Relaxed structures: P4/mmm PdHg(101) on I4/mcm Nb5Ge3(110)

5 cells of PdHg(101) on 2 of Nb5Ge3(110), with [12-1] along [1-1-1]; the film is strained by +2.2% and −2.0% in the plane and +0.0% along its normal. The learned potential PET-MAD placed the film on the substrate, for up to three pairs of terminations. DFT then relaxed up to 6 Å on each side of the interface, with the rest of the substrate held and the rest of the film rigid, and the same atoms of each slab alone.

The interface (24 Ge, 25 Hg, 40 Nb and 25 Pd atoms), relaxed in r2SCAN+rVV10:
114
Lattice="-2.5615 7.1854 0 -10.246 0 0 0 0 38.4" pbc="T T F"
Ge -8.962 0.003 6.694
Ge -6.404 0.001 6.699
Ge -3.839 0.003 6.694
Ge -1.281 0.001 6.699
Nb -7.68 2.117 7.751
Nb -2.557 2.117 7.751
Ge -10.245 3.591 7.816
Ge -5.122 3.591 7.816
Nb -7.679 5.07 7.751
Nb -2.556 5.07 7.751
Nb -10.242 6.114 8.85
Nb -5.119 6.114 8.85
Nb -10.245 1.068 8.851
Nb -5.122 1.068 8.851
Nb -11.52 3.592 10.243
Nb -8.977 3.594 10.242
Nb -6.397 3.592 10.243
Nb -3.854 3.594 10.242
Ge -7.688 1.217 10.26
Ge -2.565 1.217 10.26
Ge -7.686 5.97 10.262
Ge -2.563 5.97 10.262
Nb -10.248 1.051 11.717
Nb -5.125 1.051 11.717
Nb -10.247 6.137 11.716
Nb -5.124 6.137 11.716
Ge -10.246 3.593 12.633
Ge -5.123 3.593 12.633
Nb -7.684 2.142 12.798
Nb -2.562 2.142 12.798
Nb -7.684 5.044 12.798
Nb -2.562 5.044 12.798
Ge -8.965 0 13.849
Ge -6.404 0 13.849
Ge -3.842 0 13.849
Ge -1.281 0 13.849
Nb -10.259 2.124 14.894
Nb -5.123 2.129 14.905
Nb -10.232 5.053 14.891
Nb -5.106 5.063 14.905
Ge -7.669 3.596 15.042
Ge -2.557 3.59 15.071
Nb -7.66 1.054 15.997
Nb -2.57 1.06 16.006
Nb -7.705 6.136 16.013
Nb -2.555 6.122 16.001
Ge -10.219 1.185 17.407
Nb -8.959 3.57 17.389
Nb -6.394 3.616 17.418
Ge -10.276 5.932 17.432
Ge -5.109 6.007 17.43
Ge -5.069 1.218 17.468
Nb -3.841 3.618 17.458
Nb -1.282 3.554 17.461
Nb -7.55 1.006 18.842
Nb -2.564 0.992 19.026
Nb -7.754 6.172 19.022
Nb -2.54 6.199 18.962
Ge -7.773 3.511 19.753
Nb -10.34 2.058 19.852
Nb -5.149 2.264 19.928
Ge -2.586 3.649 19.87
Nb -10.251 4.916 19.903
Nb -5.136 5.128 19.886
Pd -8.643 0.367 21.205
Pd -3.984 0.024 21.29
Hg -3.668 6.979 21.742
Pd -2.301 2.222 21.869
Pd -6.982 4.361 21.858
Pd -11.902 4.985 22.052
Hg -9.059 6.043 22.201
Hg -6.369 1.684 22.364
Hg -9.826 2.995 22.383
Hg -4.35 4.088 22.402
Hg -3.474 0.839 24.123
Hg -11.69 6.681 24.287
Pd -0.708 1.525 24.485
Hg -2.404 3.711 24.525
Hg -6.988 5.213 24.474
Pd -4.168 5.925 24.514
Hg -8.143 2.321 24.571
Pd -9.859 4.574 24.587
Pd -6.229 0.139 24.656
Pd -5.246 2.941 24.663
Hg -1.644 0.323 26.875
Pd -9.073 1.041 26.875
Hg -6.255 1.76 26.875
Pd -3.438 2.478 26.875
Hg -10.866 3.197 26.875
Pd -8.048 3.916 26.875
Hg -5.231 4.634 26.875
Pd -2.413 5.353 26.875
Hg -9.841 6.071 26.875
Pd -7.024 6.79 26.875
Pd -7.212 0.482 29.218
Hg -4.362 1.2 29.199
Pd -1.577 1.919 29.218
Hg -8.973 2.637 29.199
Pd -6.187 3.356 29.218
Hg -3.337 4.074 29.199
Pd -10.798 4.793 29.218
Hg -7.948 5.511 29.199
Pd -5.163 6.23 29.218
Hg -12.559 6.948 29.199
Pd -9.918 1.347 31.46
Pd -4.283 2.784 31.46
Pd -8.894 4.221 31.46
Pd -3.258 5.658 31.46
Pd -7.869 7.096 31.46
Hg -2.457 0.628 31.737
Hg -7.068 2.066 31.737
Hg -1.433 3.503 31.737
Hg -6.043 4.94 31.737
Hg -10.654 6.377 31.737

The strained slab of P4/mmm PdHg(101) alone (25 Hg and 25 Pd atoms), relaxed in r2SCAN+rVV10:
50
Lattice="-2.5615 7.1854 0 -10.246 0 0 0 0 23.04" pbc="T T F"
Hg -5.311 1.425 6.655
Hg -9.922 2.862 6.656
Hg -4.287 4.299 6.656
Hg -8.897 5.736 6.655
Hg -3.262 7.173 6.655
Pd -8.1 0.709 6.947
Pd -2.465 2.146 6.948
Pd -7.076 3.583 6.948
Pd -11.686 5.02 6.948
Pd -6.051 6.457 6.947
Pd -6.226 0.157 9.167
Hg -3.439 0.875 9.188
Pd -0.591 1.594 9.167
Hg -8.049 2.312 9.188
Pd -5.202 3.031 9.167
Hg -2.414 3.749 9.188
Pd -9.812 4.468 9.167
Hg -7.025 5.186 9.188
Pd -4.177 5.905 9.167
Hg -11.636 6.623 9.188
Hg -1.511 0.297 11.519
Pd -8.94 1.016 11.519
Hg -6.122 1.734 11.519
Pd -3.304 2.453 11.519
Hg -10.732 3.171 11.519
Pd -7.915 3.89 11.519
Hg -5.097 4.608 11.519
Pd -2.28 5.327 11.519
Hg -9.708 6.045 11.519
Pd -6.89 6.764 11.519
Hg -4.229 1.174 13.843
Hg -8.839 2.611 13.843
Hg -3.204 4.048 13.843
Hg -7.815 5.485 13.843
Hg -12.425 6.923 13.843
Pd -7.079 0.456 13.862
Pd -1.443 1.893 13.862
Pd -6.054 3.33 13.862
Pd -10.665 4.768 13.862
Pd -5.029 6.205 13.862
Pd -9.785 1.321 16.104
Pd -4.15 2.759 16.104
Pd -8.76 4.196 16.104
Pd -3.125 5.633 16.104
Pd -7.736 7.07 16.104
Hg -2.324 0.603 16.381
Hg -6.934 2.04 16.381
Hg -1.299 3.477 16.381
Hg -5.91 4.914 16.381
Hg -10.521 6.351 16.381

The interface (24 Ge, 25 Hg, 40 Nb and 25 Pd atoms), relaxed in r2SCAN+rVV10:
114
Lattice="-2.5615 7.1854 0 -10.246 0 0 0 0 38.4" pbc="T T F"
Ge -8.967 7.185 6.531
Ge -3.844 7.185 6.531
Nb -7.706 2.125 7.48
Nb -2.583 2.125 7.48
Ge -10.238 3.591 7.503
Ge -5.115 3.591 7.503
Nb -7.657 5.061 7.484
Nb -2.534 5.061 7.484
Nb -10.166 1.058 8.559
Nb -5.043 1.058 8.559
Nb -10.315 6.125 8.559
Nb -5.192 6.125 8.559
Nb -11.518 3.6 9.928
Nb -8.973 3.585 9.932
Nb -6.395 3.6 9.928
Nb -3.849 3.585 9.932
Ge -7.651 1.219 9.971
Ge -2.527 1.219 9.971
Ge -7.718 5.967 9.972
Ge -2.595 5.967 9.972
Nb -10.241 1.053 11.408
Nb -5.118 1.053 11.408
Nb -10.254 6.134 11.409
Nb -5.131 6.134 11.409
Ge -10.246 3.593 12.332
Ge -5.123 3.593 12.332
Nb -7.684 2.142 12.497
Nb -2.562 2.142 12.497
Nb -7.684 5.044 12.497
Nb -2.562 5.044 12.497
Ge -8.965 0 13.548
Ge -6.404 0 13.548
Ge -3.842 0 13.548
Ge -1.281 0 13.548
Nb -10.246 2.142 14.6
Nb -5.123 2.142 14.6
Nb -10.246 5.044 14.6
Nb -5.123 5.044 14.6
Ge -7.684 3.593 14.764
Ge -2.562 3.593 14.764
Nb -2.555 1.046 15.702
Nb -7.682 1.054 15.691
Nb -7.692 6.126 15.692
Nb -2.573 6.135 15.712
Ge -5.092 1.221 17.126
Nb -8.968 3.592 17.131
Nb -6.406 3.57 17.136
Ge -10.284 5.963 17.14
Ge -10.213 1.223 17.169
Nb -3.835 3.579 17.161
Nb -1.294 3.595 17.161
Ge -5.153 5.943 17.165
Nb -2.461 1.044 18.548
Nb -7.599 1.061 18.544
Nb -7.766 6.142 18.505
Nb -2.658 6.141 18.623
Ge -7.694 3.667 19.534
Nb -5.175 2.067 19.639
Ge -2.566 3.616 19.641
Nb -10.344 2.243 19.664
Nb -5.052 4.93 19.675
Nb -10.204 5.085 19.651
Ge -6.372 7.046 20.519
Ge -9.023 0.068 20.565
Pd -2.514 1.765 21.354
Pd -7.557 2.027 21.35
Pd -11.477 4.102 21.887
Hg -3.396 6.036 22.105
Hg -4.778 3.263 22.263
Hg -8.701 4.484 22.273
Hg -5.497 0.476 22.422
Hg -10.194 1.735 22.532
Pd -6.092 5.587 22.461
Pd -10.516 6.57 22.555
Hg -2.315 2.528 24.345
Hg -7.889 1.143 24.645
Hg -6.877 3.959 24.631
Pd -4.068 4.697 24.647
Hg -11.557 5.311 24.691
Pd -8.62 6.117 24.716
Hg -5.825 6.94 24.743
Pd -0.453 0.314 24.773
Pd -5.039 1.868 24.774
Pd -9.667 3.267 24.781
Hg -5.992 0.529 27.053
Pd -3.174 1.248 27.053
Hg -10.602 1.966 27.053
Pd -7.785 2.685 27.053
Hg -4.967 3.403 27.053
Pd -2.15 4.122 27.053
Hg -9.578 4.84 27.053
Pd -6.76 5.559 27.053
Hg -3.943 6.278 27.053
Pd -11.371 6.996 27.053
Pd -1.313 0.688 29.396
Hg -8.709 1.406 29.378
Pd -5.924 2.125 29.396
Hg -3.074 2.843 29.378
Pd -10.535 3.563 29.396
Hg -7.685 4.28 29.378
Pd -4.899 5 29.396
Hg -2.049 5.717 29.378
Pd -9.51 6.437 29.396
Hg -6.66 7.154 29.378
Pd -9.655 0.116 31.638
Pd -4.02 1.554 31.638
Pd -8.63 2.991 31.638
Pd -2.995 4.428 31.638
Pd -7.606 5.865 31.638
Hg -6.805 0.835 31.915
Hg -1.169 2.272 31.915
Hg -5.78 3.709 31.915
Hg -10.391 5.146 31.915
Hg -4.755 6.583 31.915

The interface (24 Ge, 25 Hg, 40 Nb and 25 Pd atoms), relaxed in r2SCAN+rVV10:
114
Lattice="-2.5615 7.1854 0 -10.246 0 0 0 0 38.4" pbc="T T F"
Ge -10.239 3.59 6.84
Ge -5.116 3.59 6.84
Nb -7.679 2.214 6.916
Nb -2.556 2.214 6.916
Nb -7.682 4.957 6.928
Nb -2.559 4.957 6.928
Nb -10.243 1.072 7.922
Nb -5.12 1.072 7.922
Nb -10.238 6.115 7.917
Nb -5.115 6.115 7.917
Ge -7.687 1.214 9.338
Ge -2.564 1.214 9.338
Nb -11.524 3.592 9.293
Nb -8.969 3.592 9.296
Nb -6.401 3.592 9.293
Nb -3.846 3.592 9.296
Ge -7.687 5.972 9.339
Ge -2.564 5.972 9.339
Nb -10.248 1.053 10.757
Nb -5.125 1.053 10.757
Nb -10.247 6.134 10.756
Nb -5.124 6.134 10.756
Ge -10.246 3.593 11.694
Ge -5.123 3.593 11.694
Nb -7.684 2.142 11.859
Nb -2.562 2.142 11.859
Nb -7.684 5.044 11.859
Nb -2.562 5.044 11.859
Ge -8.965 0 12.91
Ge -6.404 0 12.91
Ge -3.842 0 12.91
Ge -1.281 0 12.91
Nb -10.246 2.142 13.961
Nb -5.123 2.142 13.961
Nb -10.246 5.044 13.961
Nb -5.123 5.044 13.961
Ge -7.684 3.593 14.126
Ge -2.562 3.593 14.126
Nb -7.67 1.042 15.066
Nb -2.564 1.053 15.053
Nb -7.702 6.144 15.063
Nb -2.562 6.13 15.05
Ge -10.254 1.218 16.498
Ge -5.139 1.24 16.54
Nb -8.967 3.591 16.523
Nb -6.424 3.606 16.527
Nb -3.858 3.605 16.5
Nb -1.289 3.595 16.5
Ge -10.253 5.961 16.541
Ge -5.134 5.976 16.482
Nb -7.673 1.098 17.934
Nb -2.59 1.06 17.914
Nb -7.71 6.136 17.941
Nb -2.585 6.117 17.887
Ge -2.566 3.538 18.901
Nb -10.242 2.138 19.006
Ge -7.712 3.616 19.027
Nb -5.174 5.09 18.979
Nb -5.161 2.221 19.084
Nb -10.248 5.001 19.073
Ge -1.289 0.082 19.985
Ge -11.515 7.169 19.991
Ge -3.874 0.108 20.062
Ge -8.966 7.161 20.052
Pd -2.825 5.08 20.781
Pd -9.089 3.46 21.226
Hg -5.764 3.911 21.631
Hg -1.698 2.795 21.938
Pd -7.713 6.002 21.901
Pd -10.075 0.715 22.032
Pd -4.267 1.64 22.048
Hg -7.288 1.453 22.167
Hg -10.665 5.512 22.179
Hg -4.945 6.637 22.353
Hg -4.069 3.436 24.267
Hg -8.693 4.82 24.256
Hg -5.13 0.5 24.398
Pd -2.202 1.315 24.4
Hg -9.677 2.066 24.392
Hg -3 6.278 24.397
Pd -6.803 2.757 24.458
Pd -11.513 4.131 24.469
Pd -5.944 5.495 24.517
Pd -10.483 7.045 24.469
Pd -0.367 0.684 26.767
Hg -7.795 1.403 26.767
Pd -4.978 2.121 26.767
Hg -2.16 2.84 26.767
Pd -9.588 3.558 26.767
Hg -6.771 4.277 26.767
Pd -3.953 4.996 26.767
Hg -11.381 5.714 26.767
Pd -8.564 6.433 26.767
Hg -5.746 7.151 26.767
Pd -8.752 0.125 29.11
Hg -5.902 0.843 29.092
Pd -3.117 1.562 29.11
Hg -10.513 2.28 29.092
Pd -7.727 2.999 29.11
Hg -4.878 3.717 29.092
Pd -2.092 4.436 29.11
Hg -9.488 5.154 29.092
Pd -6.703 5.873 29.11
Hg -3.853 6.591 29.092
Pd -1.213 0.99 31.353
Pd -5.823 2.427 31.353
Pd -10.434 3.864 31.353
Pd -4.799 5.301 31.353
Pd -9.409 6.739 31.353
Hg -3.997 0.271 31.629
Hg -8.608 1.708 31.629
Hg -2.973 3.146 31.629
Hg -7.584 4.583 31.629
Hg -12.194 6.02 31.629
